Relaxed crystal structures

Dy2O3 (Ia-3), relaxed in r2SCAN:
{"group": "Ia-3", "cell": {"a": 10.598}, "sites": [["Dy", "8a", 0, 0, 0], ["Dy", "24d", 0.2825, 0, 0.25], ["O", "48e", 0.0986, 0.141, 0.6295]]}

Dy2O3 (C2/m), relaxed in r2SCAN:
{"group": "C2/m", "cell": {"a": 13.91, "b": 3.485, "c": 8.596, "beta": 100.07}, "sites": [["Dy", "4i", 0.135, 0.5, 0.487], ["Dy", "4i", 0.1907, 0.5, 0.1373], ["Dy", "4i", 0.4669, 0.5, 0.1869], ["O", "4i", 0.128, 0, 0.2825], ["O", "4i", 0.3252, 0.5, 0.0299], ["O", "4i", 0.2941, 0.5, 0.3764], ["O", "4i", 0.4714, 0, 0.3436], ["O", "2b", 0, 0.5, 0]]}

Dy2O3 (P-3m1), relaxed in r2SCAN:
{"group": "P-3m1", "cell": {"a": 3.656, "c": 5.808}, "sites": [["Dy", "2d", "1/3", "2/3", 0.2492], ["O", "2d", "1/3", "2/3", 0.6459], ["O", "1a", 0, 0, 0]]}

Dy2O3 (R-3c), relaxed in r2SCAN:
{"group": "R-3c", "cell": {"a": 5.78, "c": 15.032}, "sites": [["Dy", "12c", 0, 0, 0.3585], ["O", "18e", 0.2919, 0, 0.25]]}

Dy2O3 (Ia-3), relaxed in LDA:
{"group": "Ia-3", "cell": {"a": 10.45}, "sites": [["Dy", "8a", 0, 0, 0], ["Dy", "24d", 0.2824, 0, 0.25], ["O", "48e", 0.099, 0.1409, 0.6293]]}

Dy2O3 (C2/m), relaxed in LDA:
{"group": "C2/m", "cell": {"a": 13.632, "b": 3.446, "c": 8.468, "beta": 99.79}, "sites": [["Dy", "4i", 0.135, 0.5, 0.4862], ["Dy", "4i", 0.19, 0.5, 0.1373], ["Dy", "4i", 0.4663, 0.5, 0.1877], ["O", "4i", 0.1286, 0, 0.2839], ["O", "4i", 0.3249, 0.5, 0.0288], ["O", "4i", 0.2947, 0.5, 0.3751], ["O", "4i", 0.4725, 0, 0.3444], ["O", "2b", 0, 0.5, 0]]}

Dy2O3 (P42/nmc), relaxed in r2SCAN:
{"group": "P4_2/nmc", "origin": 1, "cell": {"a": 7.536, "c": 10.518}, "sites": [["Dy", "4c", 0, 0, 0.2475], ["Dy", "4d", 0, 0.5, 0.2256], ["Dy", "8f", 0.2641, 0.2641, 0], ["O", "8g", 0, 0.2213, 0.1018], ["O", "8g", 0, 0.2912, 0.3761], ["O", "8g", 0, 0.2378, 0.6421]]}

Dy2O3 (Pnma), relaxed in r2SCAN:
{"group": "Pnma", "cell": {"a": 5.958, "b": 3.311, "c": 12.878}, "sites": [["Dy", "4c", 0.1799, 0.25, 0.1984], ["Dy", "4c", 0.7591, 0.25, 0.5508], ["O", "4c", 0.0245, 0.25, 0.391], ["O", "4c", 0.1294, 0.25, 0.7808], ["O", "4c", 0.8618, 0.25, 0.9367]]}

Dy2O3 (C2/m), relaxed in r2SCAN:
{"group": "C2/m", "cell": {"a": 13.857, "b": 3.505, "c": 13.282, "beta": 122.05}, "sites": [["Dy", "4i", 0.1397, 0, 0.009], ["Dy", "4i", 0.1235, 0.5, 0.2383], ["Dy", "4i", 0.1211, 0, 0.4794], ["Dy", "4i", 0.1318, 0.5, 0.7311], ["O", "4i", 0.1436, 0.5, 0.9064], ["O", "4i", 0.2303, 0.5, 0.1584], ["O", "4i", 0.2472, 0, 0.384], ["O", "4i", 0.0494, 0, 0.1204], ["O", "4i", 0.0591, 0.5, 0.3579], ["O", "4i", 0.0743, 0, 0.6137]]}
